Relaxed crystal structures

Sr4GeP4 (P-43n), relaxed in r2SCAN:
{"group": "P-43n", "cell": {"a": 12.534}, "sites": [["Sr", "8e", 0.855, 0.855, 0.855], ["Sr", "24i", 0.096, 0.3553, 0.1325], ["Ge", "2a", 0, 0, 0], ["Ge", "6c", 0.25, 0.5, 0], ["P", "8e", 0.1082, 0.1082, 0.1082], ["P", "24i", 0.3522, 0.383, 0.1064]]}

Sr3GeI2 (C2/m), relaxed in r2SCAN:
{"group": "C2/m", "cell": {"a": 8.252, "b": 14.262, "c": 8.397, "beta": 109.16}, "sites": [["Ge", "4g", 0, 0.1675, 0], ["I", "2b", 0, 0.5, 0], ["I", "2c", 0, 0, 0.5], ["I", "4h", 0, 0.6539, 0.5], ["Sr", "4i", 0.2001, 0, 0.2047], ["Sr", "8j", 0.2554, 0.3147, 0.2082]]}

Sr12Ge3SiO8 (I23), relaxed in r2SCAN:
{"group": "I23", "cell": {"a": 10.218}, "sites": [["Si", "2a", 0, 0, 0], ["Ge", "6b", 0, 0.5, 0.5], ["O", "8c", 0.0924, 0.0924, 0.0924], ["O", "8c", 0.2639, 0.2639, 0.2639], ["Sr", "24f", 0.0065, 0.2764, 0.2273]]}

Sr12RuGe3H6O4 (Im-3), relaxed in r2SCAN:
{"group": "Im-3", "cell": {"a": 10.119}, "sites": [["Ru", "2a", 0, 0, 0], ["Ge", "6b", 0, 0.5, 0.5], ["O", "8c", 0.25, 0.25, 0.25], ["H", "12d", 0.169, 0, 0], ["Sr", "24g", 0, 0.2693, 0.2295]]}

Sr12Ge3SiO8 (P42/nmc), relaxed in r2SCAN:
{"group": "P4_2/nmc", "origin": 1, "cell": {"a": 10.101, "c": 10.207}, "sites": [["Si", "2a", 0, 0, 0], ["Ge", "2b", 0, 0, 0.5], ["Ge", "4d", 0, 0.5, 0.0138], ["O", "8e", 0.25, 0.25, 0.25], ["O", "8g", 0, 0.1291, 0.0947], ["Sr", "8f", 0.2271, 0.2271, 0], ["Sr", "8g", 0, 0.2986, 0.2684], ["Sr", "8g", 0, 0.2031, 0.7266]]}

Sr3GeS (Pnma), relaxed in r2SCAN:
{"group": "Pnma", "cell": {"a": 8.132, "b": 10.939, "c": 7.522}, "sites": [["S", "4b", 0, 0, 0.5], ["Ge", "4c", 0.0803, 0.25, 0.9751], ["Sr", "4c", 0.4447, 0.25, 0.1309], ["Sr", "8d", 0.313, 0.0675, 0.6824]]}

BaSrGeSi3 (Pnma), relaxed in r2SCAN:
{"group": "Pnma", "cell": {"a": 8.801, "b": 6.657, "c": 11.375}, "sites": [["Sr", "4c", 0.0101, 0.25, 0.7013], ["Ba", "4c", 0.842, 0.25, 0.0944], ["Ge", "4c", 0.4354, 0.25, 0.0848], ["Si", "4c", 0.2004, 0.25, 0.9624], ["Si", "8d", 0.2014, 0.0701, 0.1437]]}

Sr6Ge2OS (P21/c), relaxed in r2SCAN:
{"group": "P2_1/n", "cell": {"a": 7.301, "b": 7.723, "c": 10.524, "beta": 89.92}, "sites": [["O", "2c", 0, 0.5, 0], ["S", "2b", 0.5, 0, 0], ["Ge", "4e", 0.9812, 0.0661, 0.25], ["Sr", "4e", 0.0999, 0.4655, 0.2358], ["Sr", "4e", 0.7068, 0.3166, 0.0517], ["Sr", "4e", 0.1802, 0.2076, 0.9456]]}

Sr6Ge2OS (P21/c), relaxed in HSEsol:
{"group": "P2_1/n", "cell": {"a": 7.224, "b": 7.638, "c": 10.419, "beta": 89.96}, "sites": [["O", "2c", 0, 0.5, 0], ["S", "2b", 0.5, 0, 0], ["Ge", "4e", 0.9812, 0.0658, 0.2503], ["Sr", "4e", 0.0974, 0.4675, 0.2357], ["Sr", "4e", 0.7072, 0.3163, 0.0506], ["Sr", "4e", 0.1805, 0.2084, 0.9469]]}
